Relaxed crystal structures

Sr2NiUO6 (P21/c), relaxed in r2SCAN+U:
{"group": "P2_1/c", "cell": {"a": 5.775, "b": 5.788, "c": 9.966, "beta": 125.13}, "sites": [["Sr", "4e", 0.2412, 0.0317, 0.7482], ["Ni", "2a", 0, 0, 0], ["U", "2d", 0.5, 0, 0.5], ["O", "4e", 0.1799, 0.2145, 0.464], ["O", "4e", 0.2473, 0.7167, 0.4619], ["O", "4e", 0.3215, 0.0153, 0.2504]]}

Sr2NiUO6 (P21/c), relaxed in HSEsol:
{"group": "P2_1/c", "cell": {"a": 5.707, "b": 5.717, "c": 9.846, "beta": 125.14}, "sites": [["Sr", "4e", 0.2411, 0.031, 0.7481], ["Ni", "2a", 0, 0, 0], ["U", "2d", 0.5, 0, 0.5], ["O", "4e", 0.1817, 0.2155, 0.4646], ["O", "4e", 0.2467, 0.7178, 0.4623], ["O", "4e", 0.3209, 0.015, 0.2507]]}

CeNi(BO3)2 (R-3), relaxed in r2SCAN+U:
{"group": "R-3", "cell": {"a": 4.827, "c": 15.782}, "sites": [["Ce", "3a", 0, 0, 0], ["Ni", "3b", 0, 0, 0.5], ["B", "6c", 0, 0, 0.2421], ["O", "18f", 0.0213, 0.295, 0.245]]}

Nd2MgNiO6 (R-3), relaxed in r2SCAN+U:
{"group": "R-3", "cell": {"a": 5.452, "c": 12.912}, "sites": [["Nd", "6c", 0, 0, 0.252], ["Mg", "3a", 0, 0, 0], ["Ni", "3b", 0, 0, 0.5], ["O", "18f", 0.0165, 0.4447, 0.2482]]}
